Relaxed surfaces of Ti3N (P6322)

Miller indices refer to the conventional cell with roughly a = 5.1 Å, c = 4.8 Å. A slab's termination, or an adsorbate's site, needn't be the most stable one. Unless it was free, the lattice is the bulk crystal's, which may come from another functional.

A (11-21) slab (20 N and 60 Ti atoms), relaxed in r2SCAN with the first 26 atoms held:
80
Lattice="7.047 0 0 -2.8677 13.7992 0 0 0 26.0338" pbc="T T F"
Ti 2.226 1.935 10.969
Ti 4.172 4.326 10.969
Ti 0.793 8.834 10.969
Ti 2.738 11.226 10.969
N 2.697 5.45 11.884
N 1.263 12.349 11.884
Ti -0.649 4.273 12.798
Ti 1.297 6.665 12.798
Ti -2.082 11.173 12.798
Ti -0.137 13.565 12.798
Ti 4.527 2.05 12.888
Ti 3.094 8.949 12.888
N 2.479 1.806 13.017
N 1.045 8.705 13.017
Ti 2.301 3.861 13.145
Ti 0.867 10.761 13.145
Ti 0.43 1.637 13.236
Ti 4.097 6.145 13.236
Ti -1.004 8.537 13.236
Ti 2.664 13.045 13.236
N 6.002 2.761 14.15
N 4.568 9.661 14.15
Ti 2.656 1.585 15.065
Ti 4.602 3.976 15.065
Ti 1.222 8.484 15.065
Ti 3.168 10.876 15.065
N 3.006 10.927 8.095
N 4.342 0.304 8.296
N 2.952 7.096 8.309
Ti 1.551 12.076 8.335
Ti 1.253 2.747 8.395
Ti 3.163 5.091 8.396
Ti -0.203 9.587 8.399
Ti 6.379 0.514 8.476
Ti 4.97 7.346 8.47
Ti 2.31 0.18 8.73
Ti 0.918 6.991 8.74
Ti 2.732 9.104 8.684
Ti -2.349 11.528 8.707
Ti 4.108 2.279 8.763
Ti 6.006 4.585 8.771
N 0.809 1.226 9.646
N -0.587 8.079 9.63
Ti 4.487 0.063 10.53
Ti 3.07 6.945 10.537
Ti 5.043 9.322 10.539
Ti 6.452 2.446 10.551
Ti 1.252 4.705 10.567
Ti -0.179 11.612 10.583
N -2.257 11.371 10.731
N -0.818 4.488 10.766
Ti -0.992 6.539 10.913
Ti -2.438 13.436 10.902
Ti -0.666 6.273 15.128
Ti -2.085 13.155 15.128
N 4.33 6.02 15.295
N 2.912 12.918 15.271
Ti 5.577 1.187 15.463
Ti 0.344 3.42 15.515
Ti 2.274 5.849 15.498
Ti 4.136 8.106 15.458
Ti -1.071 10.33 15.488
Ti 0.864 12.72 15.484
N 2.235 0.056 16.388
N 0.788 6.98 16.409
Ti 0.897 1.307 17.297
Ti 2.553 3.536 17.329
Ti 4.482 5.953 17.319
Ti -0.579 8.238 17.297
Ti 1.158 10.397 17.295
Ti 3.066 12.728 17.268
Ti 3.641 0.715 17.627
Ti 0.371 5.379 17.551
Ti 2.189 7.759 17.643
Ti 4.157 10.049 17.635
Ti -1.027 12.255 17.573
Ti 5.65 2.999 17.709
N -0.855 10.237 17.706
N 0.575 3.332 17.76
N 4.246 4.196 17.987

A (11-21) slab (10 N and 30 Ti atoms), relaxed in r2SCAN with the first 16 atoms held:
40
Lattice="7.047 0 0 1.4338 6.8996 0 0 0 25.1195" pbc="T T F"
N 6.002 1.061 10.969
Ti 7.907 4.445 11.884
Ti 5.961 6.837 11.884
Ti 2.656 2.161 11.974
N 2.479 0.105 12.103
Ti 0.43 0.35 12.231
Ti 5.606 2.573 12.322
Ti 3.66 4.965 12.322
N 2.26 3.75 13.236
Ti 2.731 0.235 14.15
Ti 0.785 2.626 14.15
Ti 5.961 4.85 14.241
N 5.784 2.794 14.369
Ti 3.735 3.039 14.498
Ti 5.531 0.754 14.588
Ti 1.864 5.262 14.588
N 4.364 1.662 7.413
Ti 6.398 1.498 7.471
Ti 4.529 3.686 7.535
Ti 2.746 6.064 7.494
Ti 2.358 1.808 7.828
Ti 7.517 4.132 7.844
Ti 5.526 6.554 7.821
N 4.155 5.293 8.707
Ti 4.59 1.749 9.631
Ti 2.66 4.162 9.62
Ti 7.844 6.399 9.641
N 7.658 4.321 9.844
Ti 7.401 2.265 10.024
Ti 5.608 4.565 9.967
Ti 3.738 6.803 10.063
N 5.561 6.42 15.486
Ti 0.782 0.548 16.431
Ti 5.859 2.943 16.411
Ti 4.061 5.363 16.385
Ti 7.033 5.675 16.65
Ti 3.75 1.023 16.739
Ti 1.985 3.453 16.776
N 2.025 5.457 16.839
N 0.501 2.356 17.054

A (10-10) slab (6 N and 18 Ti atoms), relaxed in r2SCAN with the first 8 atoms held:
24
Lattice="4.8259 0 0 0 5.1352 0 0 0 26.5593" pbc="T T F"
Ti 0 0.788 11.797
Ti 2.413 4.348 11.797
N 1.206 0 13.28
Ti 2.413 1.678 13.339
Ti 0 3.458 13.339
Ti 0 0.89 14.703
Ti 2.413 4.245 14.703
N 3.619 2.568 14.762
Ti 2.365 1.509 7.431
Ti 0.048 3.626 7.431
N 1.206 2.568 8.677
Ti 4.766 0.886 8.879
Ti 2.473 4.249 8.879
Ti 2.358 1.657 10.216
Ti 0.055 3.478 10.216
N 3.619 0 10.352
Ti 2.392 1.809 16.23
Ti 0.021 3.326 16.23
Ti 0.063 0.884 17.722
Ti 2.35 4.252 17.722
N 1.206 2.568 17.852
N 3.619 0 19.037
Ti 2.499 1.549 19.069
Ti 4.74 3.587 19.069

A (10-11) slab (16 N and 48 Ti atoms), relaxed in r2SCAN:
64
Lattice="5.1352 0 0 0 13.1252 0 0 0 27.7815" pbc="T T F"
Ti 1.708 0.048 7.562
Ti 0.941 2.764 8.12
Ti 3.415 9.421 8.126
N 2.597 3.757 8.6
Ti 1.619 5.545 8.585
N 5.116 10.234 8.612
Ti 4.291 12.097 8.589
Ti 3.312 1.847 8.989
Ti 0.694 8.345 9.104
N 5.084 6.436 9.217
N 2.62 13.036 9.286
Ti 1.672 11.119 9.41
Ti 4.284 4.559 9.455
Ti 3.396 7.261 10.043
Ti 0.925 0.751 10.124
Ti 1.815 3.561 10.644
Ti 4.34 10.087 10.654
Ti 3.459 12.936 11.149
Ti 0.873 6.357 11.169
Ti 4.269 2.517 11.721
Ti 1.697 9.068 11.716
N 0.009 0.669 11.987
N 2.568 7.21 11.969
Ti 3.356 5.331 12.261
Ti 0.802 11.898 12.253
N 2.599 3.428 12.534
N 0.03 10 12.525
Ti 4.241 8.144 12.737
Ti 1.691 1.587 12.778
Ti 0.91 4.275 13.392
Ti 3.474 10.839 13.394
Ti 4.358 0.541 13.893
Ti 1.79 7.092 13.888
Ti 3.478 3.358 14.389
Ti 0.906 9.919 14.388
Ti 4.259 6.046 15.003
Ti 1.674 12.614 15.045
N 0.031 4.205 15.248
N 2.597 10.758 15.256
Ti 0.789 2.302 15.521
Ti 3.37 8.86 15.529
N 0 0.423 15.812
N 2.577 6.964 15.794
Ti 1.702 5.116 16.061
Ti 4.264 11.69 16.065
Ti 3.441 1.275 16.613
Ti 0.892 7.822 16.632
Ti 4.383 4.072 17.138
Ti 1.772 10.671 17.127
Ti 0.828 0.372 17.739
Ti 3.492 6.881 17.657
Ti 1.716 3.074 18.326
Ti 4.239 9.639 18.372
N 0.052 7.722 18.496
N 2.516 1.197 18.564
Ti 3.261 12.413 18.678
Ti 0.744 5.786 18.792
Ti 4.186 2.088 19.196
N 0.03 3.875 19.181
Ti 1.724 8.661 19.193
N 2.549 10.524 19.17
Ti 3.508 4.869 19.662
Ti 0.847 11.337 19.655
Ti 4.276 7.585 20.22

A (20-21) slab (24 N and 72 Ti atoms), relaxed in r2SCAN:
96
Lattice="5.1352 0 0 0 21.2543 0 0 0 26.8173" pbc="T T F"
Ti 3.446 2.221 7.581
Ti 1.53 10.002 7.874
Ti 4.156 20.693 7.863
N 2.505 0.555 8.129
Ti 0.876 7.279 8.249
Ti 3.502 17.942 8.217
N 5.008 10.901 8.298
N 2.533 8.318 8.421
N 0.033 19.013 8.371
Ti 1.585 4.313 8.494
Ti 4.245 15.122 8.456
Ti 0.826 1.545 8.802
Ti 3.557 12.123 8.789
Ti 1.716 20.058 8.934
Ti 4.232 9.253 9.043
Ti 3.253 6.591 9.337
Ti 0.747 17.296 9.3
Ti 1.783 14.409 9.733
Ti 4.26 3.72 9.794
Ti 0.917 11.622 9.988
Ti 3.443 0.988 10.063
N 0.082 15.525 10.126
N 2.575 4.859 10.179
Ti 4.384 19.459 10.381
Ti 1.789 8.749 10.451
N 2.592 12.682 10.493
N 5.11 2.039 10.643
Ti 3.52 16.6 10.716
Ti 0.894 5.948 10.774
Ti 4.291 13.811 10.939
Ti 1.654 3.178 11.026
Ti 0.829 0.349 11.411
Ti 3.364 10.967 11.405
Ti 1.714 18.756 11.701
Ti 4.251 8.09 11.768
Ti 0.929 15.982 11.94
Ti 3.456 5.331 12.017
N 0.048 19.875 12.22
N 2.594 9.237 12.253
Ti 1.791 13.152 12.364
Ti 4.337 2.535 12.471
N 2.595 17.069 12.511
N 5.133 6.407 12.6
Ti 0.901 10.327 12.78
Ti 3.496 20.936 12.811
Ti 4.271 18.197 12.99
Ti 1.671 7.561 13.051
Ti 0.824 4.707 13.444
Ti 3.391 15.348 13.373
Ti 1.703 1.857 13.828
Ti 4.238 12.493 13.767
Ti 3.468 9.727 14.037
Ti 0.929 20.373 14.007
N 2.565 13.647 14.218
N 0.027 2.985 14.306
Ti 1.77 17.519 14.347
Ti 4.359 6.902 14.453
N 2.616 0.18 14.597
N 0.026 10.817 14.564
Ti 0.888 14.723 14.8
Ti 3.497 4.072 14.877
Ti 1.684 11.964 15.05
Ti 4.282 1.298 15.117
Ti 0.796 9.087 15.412
Ti 3.396 19.705 15.406
Ti 4.222 16.876 15.792
Ti 1.723 6.243 15.878
Ti 3.462 14.106 16.044
Ti 0.953 3.454 16.102
N 2.542 18.015 16.175
N 0.024 7.372 16.324
Ti 1.817 0.595 16.436
Ti 4.356 11.305 16.366
N 0.007 15.196 16.638
N 2.649 4.529 16.691
Ti 3.484 8.432 16.829
Ti 0.875 19.066 16.754
Ti 1.692 16.334 17.023
Ti 4.351 5.645 17.084
Ti 3.314 2.759 17.517
Ti 0.685 13.463 17.481
Ti 1.665 10.802 17.774
Ti 4.284 21.251 17.884
Ti 0.989 7.932 18.028
Ti 3.394 18.509 18.015
Ti 4.153 15.741 18.323
N 2.601 1.041 18.446
Ti 1.677 4.932 18.362
N 5.101 11.736 18.397
N 2.44 9.153 18.519
Ti 0.935 2.112 18.6
Ti 3.443 12.775 18.568
N 5.073 19.499 18.688
Ti 4.098 10.052 18.943
Ti 1.588 20.615 18.955
Ti 0.878 17.833 19.236

A (11-22) slab (12 N and 36 Ti atoms), relaxed in r2SCAN:
48
Lattice="7.047 0 0 0 8.8945 0 0 0 24.1715" pbc="T T F"
Ti 6.112 6.023 7.538
N 0.666 7.414 7.511
Ti 6.131 2.924 7.603
Ti 6.278 8.831 7.61
N 4.146 5.914 7.787
Ti 2.147 6.045 7.921
Ti 1.963 0.024 8.068
Ti 1.978 2.925 8.101
Ti 4.316 4.427 9.115
Ti 4.283 1.547 9.187
Ti 4.308 7.427 9.155
N 2.23 1.467 9.444
N 5.757 2.975 9.535
Ti 0.161 1.504 9.733
Ti 0.176 4.443 9.714
Ti 0.24 7.305 9.7
Ti 2.506 0 10.883
Ti 2.411 2.887 10.95
Ti 2.446 5.977 10.925
N 0.4 5.905 11.188
N 3.915 7.407 11.19
Ti 5.312 0.004 11.548
Ti 5.386 2.917 11.512
Ti 5.4 5.999 11.452
Ti 0.642 4.451 12.623
Ti 0.554 1.552 12.72
Ti 0.568 7.364 12.659
N 5.554 1.458 12.983
N 2.039 2.96 12.981
Ti 3.508 1.529 13.246
Ti 3.543 7.334 13.222
Ti 3.448 4.447 13.288
Ti 5.793 5.951 14.439
Ti 5.714 2.858 14.472
Ti 5.778 8.89 14.457
N 0.197 7.423 14.637
N 3.724 5.914 14.727
Ti 1.646 2.98 15.017
Ti 1.671 5.994 14.984
Ti 1.638 8.875 15.057
Ti 3.991 4.471 16.104
Ti 3.976 7.372 16.07
Ti 3.807 1.598 16.25
N 1.808 1.467 16.385
Ti 6.889 1.575 16.633
Ti 6.723 4.383 16.562
Ti 6.87 7.371 16.568
N 5.288 2.967 16.661

A (21-31) slab (14 N and 42 Ti atoms), relaxed in r2SCAN with the first 21 atoms held:
56
Lattice="7.047 0 0 -2.3083 9.8526 0 0 0 25.7004" pbc="T T F"
Ti 3.66 5.795 10.832
Ti 2.656 2.986 11.138
Ti 5.606 3.467 11.382
Ti 4.527 0.801 11.562
N 2.479 1.015 11.736
Ti 0.43 1.283 11.805
N 2.26 4.823 12.001
Ti 4.165 8.326 12.112
Ti -0.082 8.933 12.419
Ti -1.086 6.124 12.726
Ti 1.864 6.605 12.969
Ti 0.785 3.939 13.149
N 5.784 4.153 13.324
Ti 3.735 4.421 13.393
N -1.482 7.961 13.588
Ti 2.731 1.612 13.699
Ti 5.531 2.218 14.006
Ti 2.219 9.262 14.313
Ti -1.878 9.744 14.557
Ti 4.09 7.078 14.737
N 2.041 7.291 14.911
Ti -1.095 8.993 7.609
Ti 1.969 9.203 7.73
Ti 0.745 6.595 8.032
Ti 3.758 7.101 8.28
N 0.606 4.588 8.402
Ti 2.636 4.411 8.524
Ti 5.655 4.808 8.78
N 0.404 8.485 8.79
Ti 4.555 2.13 9.03
Ti 0.354 2.677 9.212
Ti 4.095 9.655 9.536
Ti 2.363 0.424 9.785
Ti -1.049 7.557 9.987
N 3.934 7.702 10.195
Ti 1.87 7.993 10.208
N 6.033 1.68 10.367
Ti 0.844 5.184 10.535
Ti -0.051 7.527 15.024
N 4.124 1.267 15.193
Ti -1.015 4.721 15.289
Ti 1.755 5.35 15.6
Ti 0.77 2.472 15.871
Ti 3.748 3.071 16.116
Ti 2.64 0.429 16.297
Ti 5.63 0.814 16.47
N 0.602 0.574 16.65
N 0.365 4.225 16.81
Ti 2.088 7.928 16.858
Ti -1.741 8.499 17.108
Ti 4.081 5.693 17.408
Ti -0.012 6.034 17.62
N 3.773 7.583 17.647
Ti 5.783 3.562 17.914
Ti 1.948 3.864 18.021
N 3.876 3.879 18.137
